Relaxed structures from a DFT study of one Al atom on free-standing graphene with a six-atom hole (one ring) whose 6 rim atoms each carry one F

They can include metastable forms and reference structures, such as a clean host or a free molecule. Learned potentials proposed many of the starting structures, and made any amorphous part.

A slab (AlC66F6, net moment 1 μB), relaxed in r2SCAN+rVV10:
73
Lattice="14.7285 0 0 -7.3642 12.7552 0 0 0 14" pbc="T T F"
F 1.504 0.86 5.492
F 7.371 11.022 5.493
F 13.204 0.879 5.578
C 2.561 1.459 6.042
C 7.38 9.807 6.043
C 0.018 7.081 6.107
C 2.476 7.073 6.14
C -1.208 7.786 6.108
C 1.245 7.784 6.092
C -1.206 9.199 6.1
C 1.24 9.198 6.107
C -2.433 9.908 6.134
C 0.017 9.908 6.108
C 1.247 4.963 6.184
C 0.019 5.665 6.175
C 2.48 5.66 6.193
C -2.438 7.077 6.174
C -3.664 7.78 6.206
C 3.702 7.777 6.193
C -3.657 9.199 6.164
C 3.689 9.193 6.184
C 2.467 9.905 6.175
C -2.431 11.322 6.164
C 0.015 11.327 6.174
C -1.205 12.037 6.206
C 3.712 0.706 6.259
C 6.16 0.694 6.346
C 2.492 2.83 6.269
C 1.25 3.549 6.317
C -1.207 4.965 6.272
C 3.704 4.954 6.329
C -2.439 5.664 6.271
C 4.926 7.069 6.329
C 9.842 7.073 6.346
C 6.159 9.181 6.269
C 8.609 9.187 6.26
C -4.879 9.904 6.281
C 4.915 9.897 6.317
C 2.46 11.317 6.272
C -3.653 12.028 6.281
C 1.239 12.034 6.27
C 8.603 0.689 6.404
C 4.935 1.411 6.369
C 7.382 1.401 6.415
C 4.937 2.825 6.397
C 3.714 3.536 6.367
C 6.165 3.532 6.44
C 6.16 4.946 6.437
C 11.069 4.959 6.404
C 7.388 5.649 6.44
C 4.93 5.657 6.377
C 9.841 5.661 6.415
C 7.386 7.067 6.397
C 6.159 7.77 6.368
C 8.609 7.775 6.369
C 11.043 0.689 6.5
C 9.833 1.398 6.492
C 12.295 1.404 6.522
C 7.386 2.822 6.463
C 9.837 2.824 6.503
C 12.288 2.847 6.5
C 8.616 3.528 6.485
C 11.07 3.539 6.492
C -1.211 3.558 6.467
C 8.613 4.947 6.464
C -4.8 11.274 6.519
C 3.677 12.024 6.467
C 0.042 2.955 6.61
C 4.825 11.241 6.61
F -5.835 11.872 7.121
F 0.1 1.721 7.219
F 5.923 11.807 7.22
Al 13.1 0.938 8.508

A slab (AlC66F6, net moment 1 μB), relaxed in r2SCAN+rVV10:
73
Lattice="14.7285 0 0 -7.3642 12.7552 0 0 0 14" pbc="T T F"
F 13.225 0.863 5.491
F 7.356 11.022 5.481
F 1.525 0.884 5.592
C 12.166 1.46 6.041
C 7.346 9.806 6.032
C -2.478 7.074 6.146
C -0.02 7.081 6.121
C -1.247 7.784 6.102
C 1.206 7.785 6.121
C -1.242 9.198 6.118
C 1.204 9.199 6.108
C -0.019 9.908 6.118
C 2.431 9.907 6.135
C -1.248 4.963 6.196
C -2.482 5.66 6.199
C -0.021 5.666 6.191
C 2.436 7.077 6.187
C -3.704 7.777 6.194
C 3.661 7.779 6.211
C -3.691 9.193 6.186
C 3.655 9.198 6.162
C -2.469 9.906 6.183
C -0.018 11.327 6.184
C 2.429 11.322 6.163
C 1.203 12.037 6.211
C 11.015 0.705 6.256
C 12.234 2.83 6.271
C -1.253 3.549 6.326
C 1.205 4.966 6.292
C 11.022 4.954 6.331
C 2.437 5.664 6.29
C 9.8 7.069 6.326
C 6.118 9.187 6.251
C 8.567 9.181 6.261
C -4.918 9.897 6.315
C 4.877 9.904 6.274
C -2.463 11.317 6.285
C -1.242 12.034 6.286
C 3.652 12.027 6.277
C 6.123 0.689 6.422
C 8.567 0.694 6.352
C 7.345 1.401 6.428
C 9.792 1.411 6.37
C 9.79 2.825 6.399
C 8.561 3.532 6.445
C 11.012 3.536 6.369
C 8.566 4.946 6.439
C 3.658 4.959 6.425
C 7.339 5.649 6.443
C 4.885 5.661 6.428
C 9.796 5.657 6.376
C 4.884 7.073 6.351
C 7.341 7.067 6.393
C 6.117 7.775 6.365
C 8.567 7.77 6.361
C 3.683 0.688 6.519
C 2.432 1.405 6.538
C 4.893 1.397 6.514
C 2.438 2.847 6.522
C 4.89 2.824 6.527
C 7.341 2.822 6.476
C 3.657 3.54 6.516
C 6.11 3.528 6.503
C 1.209 3.558 6.486
C 6.114 4.947 6.475
C 4.799 11.273 6.512
C -3.68 12.024 6.479
C -0.044 2.956 6.621
C -4.83 11.24 6.613
F 5.835 11.871 7.112
F -0.105 1.718 7.23
F -5.931 11.803 7.217
Al 1.604 0.946 8.519

A slab (AlC66F6), relaxed in r2SCAN+rVV10:
73
Lattice="14.7285 0 0 -7.3642 12.7552 0 0 0 14" pbc="T T F"
F 14.067 0.384 5.617
F 1.574 0.907 6.722
F 7.364 10.94 6.724
Al 13.788 0.539 7.219
C 2.571 1.497 7.432
C 7.353 9.78 7.433
C 3.688 0.73 7.723
C 2.468 2.856 7.706
C 1.217 4.986 7.741
C -0.017 5.683 7.749
C -0.016 7.099 7.726
C -1.244 7.804 7.725
C 1.209 7.805 7.719
C -3.69 9.216 7.711
C -1.239 9.219 7.714
C 1.207 9.219 7.727
C 3.654 9.208 7.742
C 6.124 9.19 7.705
C 8.576 9.197 7.723
C -4.92 9.924 7.744
C -2.468 9.928 7.705
C -0.017 9.929 7.727
C -2.462 11.342 7.711
C -3.69 12.054 7.743
C 12.21 1.453 7.769
C 1.228 3.568 7.759
C -1.247 4.981 7.8
C -2.479 5.683 7.844
C 2.444 5.684 7.788
C -2.473 7.096 7.777
C 2.439 7.095 7.757
C -3.699 7.802 7.791
C 3.663 7.796 7.788
C 2.433 9.928 7.752
C 4.888 9.907 7.761
C -0.018 11.348 7.779
C 2.426 11.344 7.803
C -1.243 12.057 7.792
C 1.202 12.06 7.847
C 6.122 0.715 7.931
C 11.016 0.747 7.911
C 4.901 1.435 7.92
C 12.225 2.84 7.909
C -0.006 2.982 7.921
C -1.262 3.562 7.88
C 3.678 3.561 7.909
C 3.668 4.976 7.919
C 4.889 7.091 7.918
C 9.805 7.095 7.93
C 6.119 7.789 7.907
C 8.572 7.793 7.919
C -4.849 11.303 7.903
C 4.778 11.269 7.924
C 3.648 12.066 7.883
C 8.565 0.718 7.975
C 7.34 1.426 8.013
C 9.783 1.434 8.015
C 4.899 2.848 7.97
C 11.014 3.565 8.013
C 11.024 4.978 7.973
C 4.89 5.68 7.986
C 9.799 5.685 8.012
C 7.347 7.088 7.969
C 7.344 2.845 8.072
C 9.792 2.849 8.053
C 6.121 3.557 8.051
C 8.565 3.558 8.084
C 6.12 4.97 8.051
C 8.571 4.972 8.071
C 7.345 5.675 8.051
F 0.06 1.584 8.36
F -5.949 11.938 8.383
F 6.022 11.91 8.365

A slab (AlC66F6, net moment 1 μB), relaxed in r2SCAN+rVV10:
73
Lattice="14.7285 0 0 -7.3642 12.7552 0 0 0 14" pbc="T T F"
F -0.643 1.693 5.314
F 6.633 11.846 6.195
F 1.711 0.849 6.534
Al 13.703 0.672 6.558
C 2.614 1.457 7.319
C 12.205 1.391 7.584
C 2.483 2.817 7.611
C 3.712 0.698 7.709
C -0.001 2.931 7.749
C -1.253 3.526 7.742
C 1.235 3.535 7.653
C 1.225 4.952 7.745
C 12.231 2.788 7.765
C -1.24 4.944 7.785
C -0.008 5.647 7.792
C -3.679 12.02 7.827
C 11.031 0.704 7.91
C 4.916 1.402 7.939
C 3.687 3.519 7.885
C -2.469 5.649 7.89
C 2.454 5.652 7.864
C -2.466 7.062 7.921
C -0.008 7.066 7.861
C 2.449 7.063 7.938
C -1.233 7.771 7.891
C 1.216 7.771 7.908
C -1.231 9.184 7.907
C 1.214 9.184 7.948
C -2.46 9.895 7.92
C -0.008 9.892 7.917
C -2.455 11.308 7.874
C -0.007 11.314 7.942
C -1.229 12.023 7.925
C 6.137 0.681 8.008
C 9.805 1.399 8.045
F 0.036 1.542 7.959
C 4.911 2.815 7.971
C 9.806 2.813 8.042
C 11.032 3.516 7.969
C 3.676 4.938 7.961
C 11.037 4.938 7.992
C -3.689 7.768 8.006
C -3.683 9.189 7.993
C 2.441 9.893 8.024
C -4.846 11.292 8.047
C 2.44 11.306 8.011
C 1.214 12.023 7.992
C 8.579 0.682 8.064
C 7.357 1.39 8.078
C 7.357 2.813 8.106
C 6.135 3.523 8.081
C 8.579 3.522 8.103
C 6.132 4.935 8.123
C 8.581 4.936 8.126
C 4.897 5.642 8.086
C 9.815 5.644 8.082
C 4.894 7.055 8.136
C 9.816 7.058 8.093
C 3.67 7.766 8.063
C 3.662 9.185 8.109
C -4.901 9.903 8.102
C 3.662 12.023 8.058
C 7.356 5.642 8.162
C 7.356 7.063 8.207
C 6.122 7.76 8.232
C 8.587 7.764 8.186
C 8.584 9.189 8.228
C 6.123 9.182 8.317
C 7.355 9.786 8.332
C 4.875 9.894 8.276
C 4.81 11.281 8.322
F -5.979 11.962 8.289
F 5.935 11.932 8.686

A slab (AlC66F6, net moment 1 μB), relaxed in r2SCAN+rVV10:
73
Lattice="14.7285 0 0 -7.3642 12.7552 0 0 0 14" pbc="T T F"
F 0.067 2.262 5.329
F -5.988 12.632 6.027
F 5.942 12.729 5.99
Al 0.006 0.787 6.058
F -0.001 1.518 7.883
C -0.001 2.914 8.108
C 2.467 2.803 8.236
C 12.26 2.803 8.246
C -1.231 3.524 8.198
C 1.23 3.524 8.193
C 6.144 0.675 8.336
C 8.583 0.675 8.338
C 2.556 1.441 8.308
C 4.921 1.39 8.33
C 7.363 1.385 8.326
C 9.806 1.39 8.336
C 12.171 1.441 8.318
C 4.913 2.804 8.297
C 7.364 2.806 8.312
C 9.814 2.804 8.306
C 3.694 3.52 8.266
C 6.142 3.515 8.302
C 8.585 3.515 8.307
C 11.033 3.52 8.277
C -1.227 4.939 8.265
C 1.226 4.94 8.261
C 3.686 4.936 8.281
C 6.14 4.928 8.305
C 8.587 4.928 8.31
C 11.042 4.936 8.29
C -2.459 5.642 8.298
C -0.001 5.641 8.274
C 2.458 5.642 8.29
C 4.909 5.639 8.307
C 7.364 5.633 8.321
C 9.818 5.639 8.315
C -2.456 7.055 8.325
C -0.001 7.06 8.308
C 2.454 7.054 8.319
C 4.905 7.051 8.343
C -1.225 7.764 8.326
C 1.223 7.764 8.323
C 3.678 7.76 8.346
C -1.222 9.176 8.343
C 1.221 9.176 8.341
C -0.001 9.883 8.34
C -0.001 11.305 8.34
C -1.223 12.014 8.344
C 1.221 12.014 8.346
C 3.69 0.68 8.365
C 11.037 0.68 8.369
C 7.364 7.053 8.36
C 9.823 7.051 8.35
C -3.68 7.76 8.352
C 6.134 7.753 8.381
C 8.593 7.753 8.386
C -3.673 9.179 8.386
C 3.671 9.179 8.379
C 6.137 9.174 8.444
C -2.45 9.886 8.368
C 2.448 9.885 8.365
C 4.894 9.887 8.444
C -2.449 11.298 8.371
C 2.447 11.298 8.371
C -3.672 12.004 8.419
C 3.671 12.004 8.415
C 8.59 9.174 8.45
C 7.363 9.779 8.478
C -4.895 9.887 8.455
C -4.846 11.272 8.509
C 4.845 11.272 8.492
F 5.996 11.936 8.635
F -5.994 11.937 8.671

A slab (AlC66F6), relaxed in r2SCAN+rVV10:
73
Lattice="14.7285 0 0 -7.3642 12.7552 0 0 0 14" pbc="T T F"
F 14.082 0.518 5.464
F 1.546 0.883 6.205
F 7.446 11.048 6.168
C 7.357 9.822 6.696
C 2.545 1.489 6.815
C 3.644 9.236 6.835
C 6.099 9.23 6.803
C 4.856 9.976 6.762
C 4.834 11.379 6.778
C -0.032 7.093 6.91
C 2.425 7.103 6.915
C -1.258 7.798 6.909
C 1.191 7.803 6.877
C 3.649 7.818 6.913
C -3.697 9.213 6.934
C -1.254 9.213 6.896
C 1.189 9.218 6.866
C -2.475 9.924 6.916
C -0.035 9.928 6.889
C 2.409 9.932 6.857
C -2.468 11.341 6.94
C -0.039 11.349 6.944
C 2.392 11.346 6.916
C 3.61 12.046 6.925
Al 13.564 0.018 6.998
C 2.449 2.861 7.046
C 1.2 4.986 6.978
C -2.488 5.67 7.043
C -0.034 5.677 6.973
C 2.43 5.692 6.978
C -2.484 7.084 6.962
C 4.876 7.112 7.012
C -3.709 7.795 6.976
C 6.105 7.821 6.995
C 8.57 9.206 6.983
C -4.916 9.923 7.031
C -3.68 12.052 7.042
C -1.254 12.062 6.986
C 1.175 12.06 6.985
C 3.686 0.732 7.053
C 6.111 0.721 7.12
C 8.54 0.722 7.084
C 10.976 0.738 7.092
C 7.324 1.435 7.147
C 9.756 1.437 7.13
C 1.205 3.577 7.079
C 3.666 3.571 7.149
C -1.258 4.962 7.054
C 3.656 4.99 7.098
C 11.014 4.964 7.138
C 4.878 5.698 7.109
C 9.789 5.679 7.146
C 7.33 7.106 7.086
C 9.794 7.091 7.089
C 8.563 7.796 7.085
C 4.896 1.443 7.163
C 12.199 1.405 7.222
C 4.89 2.859 7.177
C 7.33 2.856 7.195
C 9.773 2.851 7.193
C 11.008 3.547 7.204
C -1.264 3.552 7.231
C 6.11 3.571 7.193
C 8.553 3.565 7.201
C 6.106 4.986 7.168
C 8.556 4.979 7.188
C 7.33 5.69 7.158
C 12.221 2.804 7.259
C -0.01 2.959 7.345
C -4.824 11.295 7.265
F 0.072 1.723 7.861
F -5.836 11.902 7.853
F 6.684 12.247 8.536

A slab (AlC66F6), relaxed in r2SCAN+rVV10:
73
Lattice="14.7285 0 0 -7.3642 12.7552 0 0 0 14" pbc="T T F"
F 13.96 0.29 5.466
F 1.518 0.774 6.187
F 7.374 10.988 6.264
C 2.538 1.472 6.703
C -0.071 2.882 6.764
C 2.422 2.859 6.798
C 1.155 3.563 6.751
C 1.191 4.983 6.821
C -0.031 5.705 6.836
C -0.022 7.118 6.847
C -1.261 3.608 6.903
C -1.264 5.013 6.891
C 2.42 5.688 6.904
C -2.482 7.117 6.924
C 2.427 7.106 6.91
C -1.249 7.824 6.87
C 1.204 7.824 6.867
C -3.689 9.225 6.942
C -1.24 9.236 6.881
C 1.207 9.239 6.901
C 7.349 9.813 6.859
C -2.465 9.939 6.91
C -0.016 9.948 6.895
C -2.46 11.352 6.93
C -0.011 11.366 6.947
C 3.679 0.732 6.987
Al 14.134 1.003 6.993
C 3.646 3.559 6.986
C 3.645 4.978 7.004
C -2.491 5.71 6.96
C -3.707 7.813 6.977
C 3.651 7.807 6.986
C 3.648 9.226 6.992
C 2.432 9.948 6.974
C -3.684 12.053 7.041
C -1.238 12.073 6.963
C 1.211 12.077 7.029
C 6.123 0.731 7.075
C 8.574 0.738 7.12
C 4.897 1.444 7.076
C 7.343 1.441 7.126
C 4.877 2.856 7.074
C 12.215 2.882 7.071
C 6.104 3.564 7.142
C 10.999 3.59 7.104
C 11.01 5 7.059
C 4.871 5.683 7.106
C 9.786 5.697 7.129
C 4.873 7.096 7.107
C 9.797 7.105 7.114
C 6.112 9.207 7.081
C 8.576 9.201 7.083
C -4.91 9.919 7.065
C 4.87 9.926 7.109
C 2.439 11.366 7.051
C 9.798 1.451 7.186
C 12.249 1.49 7.212
C 7.332 2.858 7.168
C 9.784 2.868 7.17
C 8.555 3.569 7.178
C 6.102 4.977 7.159
C 8.558 4.981 7.178
C 7.329 5.681 7.186
C 7.335 7.093 7.186
C 6.107 7.797 7.168
C 8.566 7.796 7.174
C 3.655 12.077 7.237
C 11.048 0.772 7.251
C -4.822 11.288 7.292
C 4.794 11.287 7.372
F 5.896 11.84 7.9
F -5.842 11.862 7.897
F 0.099 0.853 8.534

A slab (AlC66F6, net moment 1 μB), relaxed in r2SCAN+rVV10:
73
Lattice="14.7285 0 0 -7.3642 12.7552 0 0 0 14" pbc="T T F"
F 6.207 11.367 5.308
F -6.228 12.592 6.198
F 13.12 1.072 6.522
Al 7.277 11.547 6.557
C 12.141 1.552 7.305
C 11.029 0.758 7.598
C 7.403 9.892 7.584
C 3.667 12.074 7.643
C 12.249 2.883 7.691
C 4.918 9.924 7.736
C 4.808 11.305 7.741
C 2.444 11.358 7.735
C -1.225 3.576 7.809
C 1.23 9.232 7.848
C 3.683 9.227 7.776
C 6.179 9.216 7.762
C 2.459 9.942 7.781
C 8.595 0.731 7.95
C 9.818 1.451 7.872
C 11.037 3.574 7.921
C -1.22 4.992 7.855
C -2.452 5.697 7.905
C 0.006 5.695 7.902
C -2.449 7.11 7.924
C 0.007 7.115 7.889
C 2.462 7.106 7.908
C -1.217 7.82 7.9
C 1.232 7.819 7.875
C 3.688 7.81 7.881
C -1.215 9.232 7.933
C 8.585 9.218 7.907
C 0.007 9.941 7.894
C 0.004 11.362 7.927
F 5.993 12.034 7.95
C 1.223 12.072 7.853
C -0.01 2.93 8.032
C 9.816 2.863 7.956
C 1.229 4.988 7.978
C 11.051 4.991 7.989
C 2.462 5.694 7.994
C 4.915 7.107 7.983
C 7.371 7.103 8.034
C -3.674 7.813 7.979
C 6.148 7.813 7.963
C 8.596 7.809 8.038
C -3.666 9.233 8.002
C -2.443 9.94 8.013
C 6.153 0.728 8.129
C 7.375 1.438 8.076
C 7.37 2.86 8.112
C 1.22 3.577 8.089
C 8.591 3.569 8.067
C 3.689 4.989 8.082
C 6.144 4.981 8.117
C 8.595 4.982 8.092
C 4.914 5.695 8.073
C 7.37 5.686 8.093
C 9.827 5.693 8.063
C 9.83 7.106 8.052
C -4.897 9.932 8.055
C -2.44 11.351 8.102
C -1.215 12.068 8.054
C 4.928 1.44 8.227
C 2.459 2.857 8.221
C 4.915 2.857 8.2
C 3.693 3.573 8.178
C 6.146 3.567 8.153
C 3.696 0.729 8.315
C 2.557 1.494 8.329
F -0.025 1.615 8.277
C -4.83 11.297 8.323
C -3.661 12.047 8.274
F -5.954 11.944 8.692

A slab (C66F6), relaxed in r2SCAN+rVV10:
72
Lattice="14.7285 0 0 -7.3642 12.7552 0 0 0 14" pbc="T T F"
F 1.483 0.857 6.199
F 13.203 0.858 6.176
F 7.344 11.006 6.175
C 2.521 1.456 6.782
C 12.161 1.457 6.753
C -0.023 7.079 6.834
C -1.249 7.783 6.829
C 1.202 7.783 6.831
C -1.246 9.196 6.834
C 1.199 9.196 6.83
C 7.341 9.804 6.752
C -0.024 9.906 6.831
C -1.249 4.956 6.9
C 1.202 4.956 6.912
C -2.484 5.659 6.93
C -0.023 5.661 6.874
C 2.436 5.659 6.946
C -2.481 7.072 6.879
C 2.434 7.071 6.887
C -3.706 7.776 6.93
C 3.659 7.776 6.933
C -3.698 9.197 6.899
C 3.651 9.196 6.893
C -2.474 9.906 6.874
C 2.427 9.905 6.864
C -2.472 11.319 6.912
C -0.024 11.328 6.888
C 2.425 11.32 6.893
C -1.246 12.037 6.947
C 1.199 12.037 6.934
C 3.67 0.704 7.015
C 11.012 0.705 6.983
C 2.444 2.827 7.015
C 12.237 2.828 6.987
C -1.25 3.545 7.013
C 1.202 3.544 7.028
C 6.115 9.185 6.982
C 8.567 9.184 6.986
C -4.92 9.902 7.012
C 4.873 9.902 7.001
C -3.695 12.025 7.028
C 3.647 12.025 7.002
C 6.118 0.692 7.092
C 8.564 0.692 7.077
C 4.892 1.41 7.131
C 7.341 1.401 7.138
C 9.79 1.41 7.103
C 9.791 2.824 7.136
C 3.666 3.533 7.131
C 11.015 3.533 7.102
C 3.658 4.953 7.092
C 11.023 4.953 7.07
C 4.883 5.658 7.138
C 9.798 5.658 7.122
C 4.881 7.071 7.076
C 7.341 7.068 7.135
C 9.801 7.07 7.069
C 6.115 7.774 7.102
C 8.566 7.773 7.101
C 4.89 2.824 7.163
C 7.341 2.823 7.192
C -0.025 2.924 7.25
C 6.118 3.533 7.196
C 8.563 3.533 7.181
C 6.115 4.947 7.192
C 8.567 4.946 7.181
C 7.341 5.65 7.181
C -4.846 11.272 7.249
C 4.798 11.274 7.231
F -0.03 1.721 7.825
F -5.89 11.869 7.824
F 5.839 11.875 7.807
